Relaxed surfaces of RbHgI3 (P21/c)

Miller indices refer to the conventional cell with roughly a = 8.9 Å, b = 8.8 Å, c = 14.3 Å, beta = 119.8°. A slab's termination, or an adsorbate's site, needn't be the most stable one. Unless it was free, the lattice is the bulk crystal's, which may come from another functional.

A (100) slab (4 Hg, 12 I and 4 Rb atoms), relaxed in r2SCAN+rVV10 with the first 8 atoms held:
20
Lattice="8.6787 0 0 0 13.8699 0 0 0 22.0902" pbc="T T F"
Rb 7.857 2.398 10.143
Rb 5.162 9.333 10.143
I 6.656 5.908 10.612
I 6.362 12.843 10.612
I 2.317 1.027 11.478
I 2.023 7.962 11.478
Rb 3.517 4.537 11.947
Rb 0.822 11.472 11.947
I 4.888 2.341 8.076
I 8.13 9.276 8.076
I 1.745 4.681 8.611
I 2.595 11.616 8.611
Hg 3.936 0.03 9.024
Hg 0.403 6.965 9.024
Hg 8.276 6.905 13.066
Hg 4.743 13.84 13.066
I 6.084 2.254 13.48
I 6.934 9.189 13.48
I 0.549 4.594 14.014
I 3.79 11.529 14.014
